Relaxed point defects in WSe2 (P63/mmc)

Each is one defect in a periodic cell, named by the atoms that it adds and removes. Nearby atoms may have rearranged, and its site needn't be the most stable one. Unless it was free, the lattice is the bulk crystal's, which may come from another functional.

One interstitial H atom (HSe36W18, charge -1), loosely relaxed in r2SCAN+rVV10:
55
Lattice="9.8993 0 0 4.9497 8.5731 0 0 0 13.1494" pbc="T T T"
Se 9.908 3.911 1.459
Se 1.6 0.974 1.632
Se 4.954 0.965 1.599
Se 8.302 0.963 1.637
Se 3.288 3.787 1.609
Se 6.611 3.792 1.604
Se 4.952 6.575 1.561
Se 8.252 6.667 1.623
Se 11.547 6.677 1.608
W 3.294 1.888 3.273
W 6.603 1.897 3.269
W 9.892 2.218 3.269
W 4.94 4.733 3.271
W 8.323 4.717 3.27
W 11.481 4.747 3.27
W 13.232 7.538 3.27
W 6.544 7.574 3.27
W 9.903 7.643 3.271
H 4.921 8.4 3.275
Se 1.597 0.974 4.909
Se 4.957 0.965 4.943
Se 8.305 0.965 4.902
Se 3.289 3.787 4.935
Se 6.612 3.792 4.935
Se 8.252 6.667 4.918
Se 11.549 6.677 4.932
Se 4.952 6.575 4.98
Se 9.91 3.913 5.08
Se 3.305 1.907 8.18
Se 6.601 1.906 8.181
Se 9.901 1.91 8.179
Se 4.952 4.761 8.184
Se 8.251 4.766 8.183
Se 11.554 4.767 8.184
Se 6.602 7.626 8.185
Se 9.902 7.622 8.182
Se 13.206 7.626 8.182
W 1.654 0.967 9.846
W 4.956 0.956 9.847
W 8.259 0.964 9.847
W 3.31 3.814 9.847
W 6.606 3.815 9.847
W 9.905 3.814 9.846
W 4.957 6.669 9.845
W 8.26 6.675 9.847
W 11.557 6.68 9.846
Se 3.303 1.908 11.513
Se 6.602 1.907 11.513
Se 9.902 1.912 11.514
Se 4.954 4.761 11.511
Se 8.252 4.766 11.509
Se 11.555 4.768 11.507
Se 6.602 7.626 11.507
Se 9.904 7.623 11.513
Se 13.206 7.624 11.508

One interstitial H atom (HSe36W18, atomic moments summing to 0.9 μB), loosely relaxed in r2SCAN+rVV10:
55
Lattice="9.8993 0 0 4.9497 8.5731 0 0 0 13.1494" pbc="T T T"
Se 1.658 0.937 1.606
Se 4.958 0.936 1.606
Se 8.258 0.935 1.606
Se 3.307 3.794 1.606
Se 6.609 3.792 1.608
Se 9.906 3.793 1.608
Se 4.959 6.651 1.607
Se 8.258 6.653 1.607
Se 11.557 6.65 1.609
W 3.304 1.885 3.269
W 6.604 1.881 3.269
W 9.902 1.882 3.269
W 4.953 4.742 3.269
W 8.253 4.743 3.269
W 11.553 4.74 3.269
W 6.604 7.6 3.269
W 9.903 7.601 3.269
W 13.204 7.599 3.269
Se 1.659 0.936 4.931
Se 4.958 0.936 4.932
Se 8.259 0.934 4.932
Se 3.309 3.793 4.931
Se 6.608 3.792 4.93
Se 9.906 3.792 4.931
Se 4.959 6.651 4.93
Se 8.258 6.653 4.93
Se 11.557 6.65 4.93
Se 8.264 4.806 8.148
Se 13.211 7.535 8.129
Se 3.315 1.883 8.183
Se 6.625 1.875 8.182
Se 9.908 1.876 8.181
Se 4.962 4.738 8.176
Se 11.557 4.73 8.173
Se 6.607 7.609 8.177
Se 9.923 7.609 8.18
W 8.277 0.778 9.843
W 1.668 0.932 9.843
W 4.971 0.933 9.842
H 8.26 2.895 9.842
W 3.313 3.795 9.843
W 6.637 3.842 9.842
W 9.901 3.84 9.843
W 4.955 6.646 9.843
W 11.577 6.635 9.843
W 8.269 6.68 9.843
Se 3.317 1.883 11.503
Se 6.625 1.874 11.503
Se 9.91 1.876 11.505
Se 4.963 4.737 11.509
Se 11.558 4.73 11.513
Se 8.264 4.806 11.537
Se 6.607 7.609 11.509
Se 9.923 7.608 11.506
Se 13.212 7.535 11.558

One interstitial H atom (HSe76W38, charge +1), relaxed in r2SCAN+rVV10:
115
Lattice="-11.5492 -8.5731 0 -13.1991 5.7154 0 -6.5995 0 -13.1494" pbc="T T T"
Se -16.498 -7.622 -11.528
Se -24.748 -4.764 -11.527
Se -21.448 -4.764 -11.528
Se -18.148 -4.764 -11.528
Se -14.848 -4.764 -11.528
Se -26.397 -1.906 -11.527
Se -23.098 -1.906 -11.528
Se -19.798 -1.907 -11.528
Se -16.498 -1.907 -11.527
Se -13.199 -1.907 -11.528
Se -9.899 -1.907 -11.528
Se -24.748 0.951 -11.528
Se -21.448 0.951 -11.528
Se -18.149 0.951 -11.527
Se -14.848 0.951 -11.527
Se -11.548 0.951 -11.527
Se -8.249 0.951 -11.528
Se -19.799 3.809 -11.528
Se -16.499 3.809 -11.527
W -18.147 -6.668 -9.864
W -14.848 -6.668 -9.864
W -26.397 -3.81 -9.863
W -23.097 -3.81 -9.863
W -19.797 -3.811 -9.864
W -16.497 -3.811 -9.863
W -13.198 -3.811 -9.863
W -24.747 -0.953 -9.863
W -21.447 -0.953 -9.863
W -18.147 -0.953 -9.863
W -14.847 -0.953 -9.863
W -11.548 -0.954 -9.863
W -8.248 -0.953 -9.864
W -23.097 1.904 -9.863
W -19.798 1.904 -9.863
W -16.498 1.904 -9.863
W -13.198 1.905 -9.863
W -9.898 1.905 -9.863
W -18.148 4.762 -9.863
Se -16.498 -7.622 -8.2
Se -21.448 -4.764 -8.2
Se -18.148 -4.764 -8.2
Se -14.848 -4.764 -8.199
Se -11.548 -4.764 -8.199
Se -26.397 -1.906 -8.199
Se -23.098 -1.906 -8.199
Se -19.798 -1.906 -8.2
Se -16.498 -1.906 -8.199
Se -13.198 -1.907 -8.199
Se -9.899 -1.907 -8.199
Se -21.448 0.951 -8.199
Se -18.148 0.951 -8.199
Se -14.848 0.951 -8.199
Se -11.549 0.951 -8.2
Se -8.249 0.951 -8.2
Se -19.798 3.809 -8.199
Se -16.498 3.809 -8.2
Se -13.198 3.809 -8.199
Se -18.111 -6.693 -4.977
Se -14.829 -6.679 -4.961
Se -11.535 -6.676 -4.959
Se -23.089 -3.816 -4.966
Se -19.789 -3.785 -4.977
Se -16.489 -3.818 -4.965
Se -13.193 -3.823 -4.959
Se -9.893 -3.813 -4.96
Se -18.139 -0.951 -4.961
Se -14.846 -0.964 -4.959
Se -11.549 -0.967 -4.96
Se -8.242 -0.961 -4.965
Se -4.934 -0.966 -4.961
Se -21.441 -0.95 -4.962
Se -19.791 1.903 -4.96
Se -16.49 1.898 -4.962
Se -13.198 1.895 -4.961
Se -9.917 1.882 -4.976
Se -14.834 4.753 -4.96
W -13.183 -7.632 -3.293
W -21.45 -4.765 -3.293
W -18.131 -4.768 -3.293
W -14.846 -4.776 -3.293
W -11.54 -4.771 -3.293
W -8.243 -4.763 -3.293
W -23.083 -1.915 -3.293
W -19.791 -1.896 -3.293
W -16.498 -1.917 -3.293
W -13.197 -1.919 -3.293
W -9.893 -1.907 -3.294
W -6.591 -1.907 -3.293
W -14.846 0.941 -3.293
W -11.554 0.936 -3.293
W -8.24 0.933 -3.293
W -4.926 0.936 -3.293
W -18.141 0.951 -3.293
H -8.251 2.848 -3.293
W -16.485 3.799 -3.293
W -13.184 3.799 -3.293
Se -14.829 -6.679 -1.625
Se -11.534 -6.675 -1.627
Se -23.089 -3.816 -1.62
Se -19.789 -3.784 -1.609
Se -16.489 -3.818 -1.621
Se -13.193 -3.822 -1.628
Se -9.893 -3.813 -1.627
Se -6.591 -3.812 -1.627
Se -18.138 -0.951 -1.625
Se -14.845 -0.963 -1.627
Se -11.548 -0.967 -1.626
Se -8.241 -0.961 -1.621
Se -4.934 -0.966 -1.626
Se -21.441 -0.949 -1.625
Se -16.49 1.898 -1.625
Se -13.198 1.895 -1.626
Se -9.917 1.881 -1.61
Se -6.561 1.88 -1.609
Se -14.834 4.753 -1.627

One interstitial H atom (HSe36W18, atomic moments summing to 0.9 μB), relaxed in HSE06:
55
Lattice="9.8993 0 0 4.9497 8.5731 0 0 0 13.1494" pbc="T T T"
Se 1.658 0.936 1.626
Se 4.959 0.936 1.626
Se 8.258 0.933 1.626
Se 3.308 3.792 1.628
Se 6.609 3.792 1.627
Se 9.907 3.792 1.627
Se 4.96 6.649 1.628
Se 11.557 6.649 1.628
Se 8.258 6.653 1.627
W 3.304 1.882 3.268
W 6.604 1.881 3.268
W 9.902 1.882 3.268
W 4.954 4.739 3.268
W 8.253 4.741 3.268
W 11.552 4.739 3.268
W 6.603 7.6 3.268
W 9.903 7.6 3.268
W 13.203 7.597 3.268
Se 1.658 0.936 4.91
Se 4.959 0.935 4.91
Se 8.259 0.933 4.91
Se 3.309 3.792 4.908
Se 6.609 3.791 4.909
Se 9.907 3.791 4.909
Se 4.96 6.649 4.908
Se 11.557 6.649 4.908
Se 8.258 6.652 4.909
Se 13.211 7.494 8.136
Se 3.315 1.882 8.203
Se 6.65 1.875 8.222
Se 9.88 1.88 8.224
Se 4.968 4.727 8.196
Se 11.556 4.722 8.188
Se 8.26 4.836 8.164
Se 6.596 7.617 8.201
Se 9.929 7.613 8.204
W 8.275 0.709 9.843
W 1.664 0.938 9.843
W 4.977 0.937 9.843
H 8.272 2.997 9.843
W 3.312 3.791 9.843
W 6.65 3.851 9.845
W 9.892 3.862 9.845
W 4.954 6.63 9.844
W 11.58 6.618 9.844
W 8.265 6.697 9.844
Se 3.316 1.881 11.483
Se 6.65 1.873 11.465
Se 9.881 1.878 11.464
Se 4.968 4.727 11.491
Se 11.557 4.722 11.5
Se 8.26 4.837 11.525
Se 6.596 7.617 11.486
Se 9.929 7.613 11.483
Se 13.211 7.493 11.551

One interstitial H atom (HSe36W18, charge -1), loosely relaxed in HSE06:
55
Lattice="9.8993 0 0 4.9497 8.5731 0 0 0 13.1494" pbc="T T T"
Se 9.906 3.93 1.477
Se 4.956 0.966 1.621
Se 3.282 3.783 1.633
Se 6.617 3.787 1.629
Se 4.952 6.56 1.586
Se 8.254 6.671 1.642
Se 11.544 6.678 1.625
Se 1.588 0.969 1.668
Se 8.319 0.957 1.676
W 3.29 1.882 3.272
W 6.608 1.89 3.269
W 9.895 2.253 3.27
W 4.94 4.717 3.271
W 8.32 4.729 3.27
W 11.478 4.757 3.27
W 13.229 7.518 3.271
W 6.543 7.562 3.27
W 9.902 7.643 3.27
H 4.91 8.407 3.283
Se 1.585 0.969 4.874
Se 4.958 0.966 4.92
Se 8.321 0.959 4.863
Se 3.282 3.783 4.91
Se 6.618 3.786 4.91
Se 8.254 6.671 4.898
Se 11.545 6.678 4.915
Se 4.953 6.559 4.957
Se 9.908 3.931 5.061
Se 3.304 1.907 8.202
Se 6.602 1.907 8.203
Se 9.901 1.911 8.201
Se 4.953 4.762 8.205
Se 8.251 4.767 8.205
Se 11.554 4.767 8.205
Se 6.602 7.626 8.206
Se 9.902 7.624 8.205
Se 13.205 7.626 8.204
W 1.656 0.966 9.846
W 4.957 0.959 9.847
W 8.26 0.964 9.847
W 3.311 3.816 9.847
W 6.607 3.816 9.846
W 9.907 3.817 9.846
W 4.959 6.672 9.846
W 8.26 6.676 9.847
W 11.558 6.68 9.845
Se 3.303 1.908 11.49
Se 6.603 1.907 11.491
Se 9.902 1.912 11.491
Se 4.954 4.762 11.489
Se 8.252 4.766 11.488
Se 11.555 4.768 11.486
Se 6.602 7.626 11.486
Se 9.904 7.624 11.49
Se 13.205 7.624 11.487

One interstitial W atom (Se36W19), relaxed in r2SCAN+rVV10:
55
Lattice="9.8993 0 0 4.9497 8.5731 0 0 0 13.1494" pbc="T T T"
W 3.142 1.997 0.448
Se 1.56 0.862 1.742
Se 4.904 0.982 1.715
Se 8.204 0.975 1.704
Se 6.585 3.837 1.709
Se 9.917 3.802 1.72
Se 4.945 6.676 1.742
Se 8.233 6.675 1.712
Se 11.518 6.696 1.711
Se 3.323 3.923 1.755
W 6.566 1.944 3.371
W 9.855 1.88 3.378
W 4.967 4.777 3.42
W 8.245 4.763 3.366
W 11.536 4.799 3.389
W 6.604 7.568 3.435
W 9.848 7.6 3.398
W 13.162 7.641 3.371
W 3.249 1.946 3.47
Se 4.929 0.959 5.041
Se 8.208 0.962 5.042
Se 9.888 3.802 5.036
Se 1.615 0.938 5.064
Se 6.623 3.816 5.06
Se 3.287 3.858 5.077
Se 8.259 6.639 5.074
Se 4.91 6.687 5.068
Se 11.535 6.698 5.051
Se 3.331 1.889 8.085
Se 6.652 1.901 8.086
Se 9.899 1.898 8.089
Se 8.276 4.749 8.13
Se 5.006 4.764 8.077
Se 11.539 4.766 8.078
Se 6.617 7.581 8.082
Se 9.925 7.576 8.085
Se 13.22 7.606 8.127
W 1.636 0.914 9.71
W 5.037 0.908 9.716
W 3.328 3.868 9.695
W 8.277 0.956 9.779
W 6.616 3.792 9.774
W 9.941 3.789 9.772
W 4.988 6.648 9.769
W 11.564 6.645 9.773
W 8.274 6.677 9.774
Se 3.344 1.904 11.247
Se 6.611 1.881 11.436
Se 9.944 1.879 11.439
Se 4.953 4.735 11.428
Se 8.273 4.749 11.431
Se 11.59 4.732 11.43
Se 6.619 7.625 11.429
Se 9.928 7.613 11.434
Se 13.221 7.602 11.432

One interstitial W atom (Se36W19, charge -2), loosely relaxed in r2SCAN+rVV10:
55
Lattice="9.8993 0 0 4.9497 8.5731 0 0 0 13.1494" pbc="T T T"
Se 2.222 0.721 1.237
Se 7.669 0.739 1.217
Se 8.356 6.491 1.592
Se 11.453 6.496 1.612
Se 4.939 6.717 1.587
Se 4.944 0.933 1.745
Se 3.275 3.813 1.689
Se 6.61 3.811 1.682
Se 9.883 3.637 1.764
W 9.897 0.826 2.071
W 6.805 7.598 3.169
W 12.995 7.62 3.173
W 3.268 1.885 3.322
W 6.61 1.884 3.318
W 4.944 4.788 3.303
W 9.898 7.513 3.328
W 11.497 4.736 3.413
W 8.261 4.755 3.414
W 9.883 2.224 3.818
Se 4.945 6.803 4.799
Se 1.709 0.896 5.03
Se 4.946 0.933 4.955
Se 8.17 0.903 5.035
Se 3.338 3.823 4.995
Se 6.545 3.814 5.005
Se 8.215 6.7 5.027
Se 11.587 6.7 5.02
Se 9.871 4.175 5.355
Se 3.309 1.89 8.184
Se 6.606 1.892 8.183
Se 9.906 1.88 8.187
Se 4.955 4.755 8.176
Se 8.245 4.752 8.197
Se 11.559 4.751 8.191
Se 6.604 7.607 8.195
Se 9.904 7.598 8.183
Se 13.206 7.608 8.195
W 4.964 0.934 9.844
W 3.315 3.808 9.848
W 6.599 3.804 9.849
W 9.909 3.792 9.848
W 1.662 0.943 9.858
W 8.26 0.945 9.858
W 4.959 6.649 9.853
W 8.263 6.657 9.859
W 11.553 6.656 9.856
Se 3.323 1.905 11.5
Se 6.595 1.905 11.503
Se 9.907 1.886 11.525
Se 4.955 4.747 11.526
Se 8.256 4.739 11.515
Se 11.552 4.742 11.516
Se 6.603 7.597 11.514
Se 9.908 7.609 11.524
Se 13.208 7.598 11.513

One interstitial W atom (Se36W19, charge -1, atomic moments summing to 2.6 μB), loosely relaxed in r2SCAN+rVV10:
55
Lattice="9.8993 0 0 4.9497 8.5731 0 0 0 13.1494" pbc="T T T"
W 3.175 1.842 0.514
Se 1.357 0.841 1.637
Se 5.089 0.924 1.624
Se 6.596 3.831 1.714
Se 9.877 3.816 1.713
Se 3.305 3.931 1.655
Se 4.932 6.641 1.738
Se 8.231 6.681 1.708
Se 11.53 6.665 1.729
Se 8.205 0.982 1.762
W 3.312 1.891 3.326
W 6.578 1.972 3.432
W 9.832 1.953 3.427
W 4.983 4.751 3.423
W 8.241 4.775 3.385
W 11.494 4.751 3.397
W 6.576 7.586 3.403
W 9.865 7.623 3.385
W 13.177 7.609 3.385
Se 1.663 0.98 4.998
Se 4.918 0.967 5.03
Se 3.283 3.782 5.011
Se 11.524 6.674 5.038
Se 8.217 0.945 5.069
Se 6.617 3.845 5.09
Se 9.874 3.838 5.077
Se 4.929 6.674 5.065
Se 8.243 6.682 5.052
Se 3.327 1.9 8.106
Se 6.651 1.917 8.088
Se 9.904 1.908 8.092
Se 4.994 4.77 8.094
Se 8.276 4.762 8.142
Se 11.551 4.766 8.093
Se 6.615 7.596 8.093
Se 9.924 7.583 8.086
Se 13.221 7.613 8.129
W 1.632 0.924 9.729
W 5.036 0.913 9.718
W 3.329 3.866 9.73
W 8.277 0.965 9.777
W 6.617 3.804 9.782
W 9.942 3.795 9.783
W 4.988 6.659 9.779
W 8.274 6.692 9.782
W 11.559 6.655 9.773
Se 3.353 1.892 11.28
Se 6.611 1.89 11.436
Se 9.937 1.888 11.446
Se 4.962 4.752 11.442
Se 8.275 4.762 11.441
Se 11.584 4.751 11.444
Se 6.618 7.636 11.446
Se 9.927 7.627 11.441
Se 13.217 7.613 11.436

One interstitial W atom (Se36W19, charge +2, atomic moments summing to 1.9 μB), relaxed in HSE06:
55
Lattice="9.8993 0 0 4.9497 8.5731 0 0 0 13.1494" pbc="T T T"
Se 1.626 0.912 1.75
Se 4.954 0.951 1.684
Se 8.286 0.964 1.735
Se 3.302 3.816 1.677
Se 6.615 3.82 1.677
Se 9.91 3.809 1.703
Se 4.997 6.709 1.745
Se 8.257 6.673 1.711
Se 11.564 6.676 1.702
W 3.311 1.913 3.316
W 6.586 1.915 3.319
W 4.951 4.744 3.315
W 8.257 4.76 3.341
W 11.557 4.761 3.334
W 9.906 7.621 3.339
W 9.903 1.929 3.384
W 6.637 7.596 3.41
W 13.195 7.613 3.367
Se 1.682 0.971 4.999
Se 4.957 0.97 4.968
Se 8.235 0.967 4.987
Se 3.318 3.808 4.967
Se 6.596 3.808 4.969
Se 9.914 3.834 4.997
Se 4.952 6.642 4.996
Se 8.296 6.652 5.01
Se 11.553 6.666 4.988
Se 6.553 1.921 8.133
Se 9.897 1.931 8.147
Se 4.935 4.739 8.146
Se 13.167 7.602 8.144
Se 3.295 1.907 8.155
Se 8.253 4.765 8.174
Se 11.53 4.765 8.176
Se 6.613 7.606 8.156
Se 9.891 7.602 8.175
W 8.212 0.978 9.733
W 1.654 0.96 9.776
W 4.942 0.952 9.804
W 3.292 3.812 9.809
W 6.592 3.813 9.802
W 9.897 3.829 9.828
W 4.945 6.643 9.759
W 8.262 6.658 9.824
W 11.537 6.659 9.827
Se 3.284 1.897 11.441
Se 6.592 1.9 11.432
Se 9.852 1.864 11.398
Se 4.938 4.764 11.439
Se 6.562 7.609 11.408
Se 13.222 7.662 11.393
Se 8.233 4.753 11.466
Se 11.547 4.757 11.466
Se 9.894 7.622 11.459
W -0.001 -0.001 13.146

One interstitial W atom (Se36W19, charge +1, atomic moments summing to 4.4 μB), relaxed in HSE06:
55
Lattice="9.8993 0 0 4.9497 8.5731 0 0 0 13.1494" pbc="T T T"
W 3.278 1.913 0.436
Se 1.499 0.884 1.759
Se 5.07 0.893 1.758
Se 8.235 0.97 1.769
Se 6.599 3.826 1.757
Se 9.883 3.824 1.753
Se 3.293 3.971 1.76
Se 4.943 6.671 1.767
Se 8.238 6.673 1.751
Se 11.535 6.676 1.758
W 3.28 1.908 3.358
W 6.605 1.936 3.42
W 9.855 1.934 3.42
W 4.968 4.773 3.419
W 8.239 4.773 3.397
W 11.502 4.779 3.414
W 6.59 7.589 3.419
W 9.877 7.593 3.413
W 13.179 7.622 3.399
Se 1.652 0.969 5.016
Se 4.921 0.969 5.015
Se 3.287 3.802 5.015
Se 8.234 0.953 5.055
Se 6.608 3.83 5.06
Se 9.878 3.828 5.059
Se 4.932 6.676 5.054
Se 8.24 6.667 5.058
Se 11.539 6.677 5.053
Se 3.315 1.896 8.106
Se 6.639 1.909 8.098
Se 9.884 1.903 8.098
Se 4.989 4.769 8.098
Se 8.265 4.755 8.147
Se 11.536 4.769 8.096
Se 6.605 7.582 8.097
Se 9.915 7.58 8.096
Se 13.208 7.608 8.139
W 1.612 0.914 9.704
W 5.027 0.91 9.706
W 3.316 3.874 9.705
W 8.266 0.959 9.764
W 6.608 3.799 9.766
W 9.932 3.794 9.765
W 4.978 6.654 9.764
W 8.266 6.682 9.765
W 11.55 6.652 9.762
Se 3.315 1.894 11.187
Se 6.603 1.886 11.401
Se 9.922 1.882 11.4
Se 4.951 4.748 11.401
Se 11.572 4.748 11.403
Se 8.265 4.754 11.398
Se 6.606 7.624 11.4
Se 9.916 7.619 11.403
Se 13.208 7.607 11.397

One interstitial W atom (Se36W19), loosely relaxed in HSE06:
55
Lattice="9.8993 0 0 4.9497 8.5731 0 0 0 13.1494" pbc="T T T"
W 3.132 1.99 0.463
Se 4.893 0.989 1.74
Se 8.202 0.972 1.727
Se 6.58 3.835 1.73
Se 9.917 3.799 1.741
Se 8.23 6.676 1.732
Se 11.517 6.694 1.731
Se 1.556 0.862 1.757
Se 3.322 3.911 1.771
Se 4.943 6.674 1.761
W 6.563 1.94 3.368
W 9.851 1.877 3.377
W 4.961 4.775 3.414
W 8.242 4.762 3.362
W 11.536 4.797 3.385
W 6.597 7.57 3.429
W 9.848 7.605 3.39
W 13.159 7.638 3.37
W 3.242 1.946 3.463
Se 1.611 0.937 5.041
Se 4.925 0.961 5.016
Se 8.203 0.959 5.019
Se 6.62 3.816 5.032
Se 9.886 3.802 5.008
Se 8.258 6.64 5.043
Se 4.908 6.686 5.043
Se 11.529 6.698 5.024
Se 3.284 3.859 5.052
Se 3.336 1.89 8.11
Se 6.656 1.901 8.112
Se 9.903 1.898 8.114
Se 5.008 4.765 8.101
Se 11.543 4.767 8.103
Se 6.621 7.583 8.107
Se 9.929 7.577 8.111
Se 8.278 4.75 8.153
Se 13.223 7.607 8.151
W 1.646 0.919 9.716
W 5.036 0.912 9.724
W 3.332 3.864 9.701
W 8.283 0.958 9.781
W 6.62 3.793 9.775
W 9.944 3.79 9.772
W 4.994 6.649 9.77
W 11.567 6.645 9.774
W 8.278 6.678 9.774
Se 3.349 1.906 11.252
Se 6.614 1.883 11.416
Se 9.95 1.88 11.417
Se 4.955 4.735 11.407
Se 11.594 4.731 11.409
Se 8.276 4.75 11.407
Se 6.623 7.628 11.408
Se 9.93 7.614 11.413
Se 13.224 7.602 11.408

One interstitial W atom (Se36W19, charge -1, atomic moments summing to 2.7 μB), relaxed in HSE06:
55
Lattice="9.8993 0 0 4.9497 8.5731 0 0 0 13.1494" pbc="T T T"
W 3.176 1.841 0.531
Se 1.353 0.83 1.647
Se 5.083 0.923 1.642
Se 6.592 3.828 1.734
Se 9.876 3.814 1.731
Se 3.305 3.935 1.665
Se 8.228 6.679 1.726
Se 11.528 6.666 1.749
Se 8.201 0.981 1.779
Se 4.93 6.638 1.762
W 3.304 1.896 3.305
W 9.83 1.948 3.418
W 6.576 1.972 3.43
W 4.981 4.746 3.423
W 8.237 4.773 3.381
W 11.494 4.751 3.389
W 6.576 7.581 3.4
W 9.86 7.618 3.381
W 13.171 7.61 3.383
Se 8.216 0.946 5.044
Se 1.666 0.981 4.97
Se 4.908 0.969 5
Se 3.28 3.777 4.986
Se 9.874 3.836 5.047
Se 4.926 6.672 5.039
Se 8.242 6.678 5.029
Se 11.52 6.671 5.013
Se 6.617 3.844 5.068
Se 3.329 1.902 8.131
Se 6.651 1.916 8.113
Se 9.907 1.908 8.118
Se 4.996 4.771 8.118
Se 11.554 4.767 8.119
Se 6.619 7.597 8.117
Se 9.927 7.588 8.113
Se 8.279 4.763 8.165
Se 13.222 7.614 8.153
W 1.64 0.928 9.735
W 5.034 0.92 9.729
W 3.333 3.865 9.738
W 8.281 0.968 9.78
W 6.62 3.805 9.784
W 9.947 3.796 9.786
W 4.993 6.661 9.781
W 8.277 6.693 9.785
W 11.562 6.656 9.776
Se 3.349 1.897 11.283
Se 6.614 1.892 11.42
Se 9.942 1.888 11.427
Se 4.964 4.753 11.424
Se 8.278 4.763 11.418
Se 11.587 4.752 11.425
Se 6.622 7.638 11.427
Se 9.929 7.629 11.423
Se 13.22 7.614 11.414

One interstitial W atom (Se36W19, charge -2), loosely relaxed in HSE06:
55
Lattice="9.8993 0 0 4.9497 8.5731 0 0 0 13.1494" pbc="T T T"
Se 7.672 0.738 1.249
Se 2.224 0.714 1.264
Se 8.365 6.487 1.609
Se 11.444 6.494 1.627
Se 4.939 6.714 1.613
Se 3.272 3.813 1.712
Se 6.611 3.812 1.705
Se 4.946 0.928 1.758
Se 9.884 3.639 1.795
W 9.899 0.813 2.115
W 6.815 7.585 3.161
W 12.984 7.607 3.166
W 3.28 1.883 3.317
W 6.599 1.886 3.314
W 4.942 4.786 3.3
W 9.897 7.515 3.326
W 11.499 4.739 3.412
W 8.258 4.753 3.414
W 9.886 2.232 3.829
Se 4.946 6.806 4.767
Se 4.947 0.929 4.935
Se 1.719 0.885 4.994
Se 8.164 0.893 4.997
Se 3.338 3.821 4.969
Se 6.544 3.813 4.98
Se 8.218 6.698 5.006
Se 11.583 6.699 4.998
Se 9.871 4.197 5.333
Se 3.307 1.892 8.206
Se 6.606 1.893 8.205
Se 9.906 1.883 8.208
Se 4.954 4.757 8.199
Se 8.246 4.754 8.215
Se 11.558 4.753 8.211
Se 6.604 7.609 8.216
Se 9.903 7.601 8.205
Se 13.205 7.609 8.215
W 4.964 0.939 9.846
W 3.315 3.809 9.848
W 6.6 3.806 9.849
W 9.909 3.796 9.847
W 1.662 0.945 9.858
W 8.26 0.947 9.858
W 4.959 6.653 9.854
W 8.262 6.66 9.858
W 11.556 6.659 9.856
Se 3.32 1.904 11.484
Se 6.596 1.904 11.486
Se 9.906 1.889 11.502
Se 4.954 4.749 11.503
Se 8.255 4.741 11.493
Se 11.553 4.745 11.494
Se 6.602 7.6 11.496
Se 9.906 7.61 11.501
Se 13.206 7.602 11.496

One interstitial W atom (Se36W19, charge +4), loosely relaxed in HSE06:
55
Lattice="9.8993 0 0 4.9497 8.5731 0 0 0 13.1494" pbc="T T T"
W 14.832 8.559 0.015
Se 4.976 0.946 1.638
Se 8.27 0.998 1.621
Se 3.327 3.811 1.622
Se 6.643 3.819 1.626
Se 11.571 6.657 1.645
Se 1.695 0.888 1.661
Se 9.941 3.825 1.651
Se 5.068 6.668 1.661
Se 8.307 6.655 1.668
W 3.332 1.913 3.264
W 6.615 1.911 3.268
W 9.93 1.915 3.281
W 4.974 4.732 3.266
W 8.279 4.746 3.296
W 11.597 4.748 3.287
W 6.67 7.588 3.334
W 9.936 7.623 3.296
W 13.228 7.613 3.251
Se 1.693 0.964 4.927
Se 4.982 0.975 4.923
Se 8.277 0.95 4.902
Se 3.346 3.803 4.927
Se 6.615 3.796 4.925
Se 9.943 3.799 4.932
Se 4.97 6.65 4.918
Se 11.614 6.677 4.922
Se 8.32 6.647 4.962
Se 3.237 1.899 8.218
Se 6.527 1.932 8.175
Se 9.879 1.924 8.224
Se 4.91 4.772 8.207
Se 8.236 4.778 8.221
Se 11.5 4.766 8.214
Se 6.571 7.621 8.24
Se 9.863 7.601 8.22
Se 13.154 7.608 8.216
W 4.912 0.959 9.845
W 8.176 0.99 9.801
W 6.575 3.827 9.848
W 1.622 0.96 9.884
W 3.255 3.824 9.855
W 9.876 3.837 9.882
W 4.918 6.652 9.861
W 8.231 6.666 9.88
W 11.51 6.655 9.872
Se 3.276 1.916 11.495
Se 6.544 1.919 11.479
Se 9.785 1.886 11.488
Se 4.911 4.746 11.497
Se 8.209 4.756 11.521
Se 11.525 4.763 11.521
Se 6.565 7.587 11.526
Se 9.875 7.632 11.501
Se 13.157 7.696 11.468
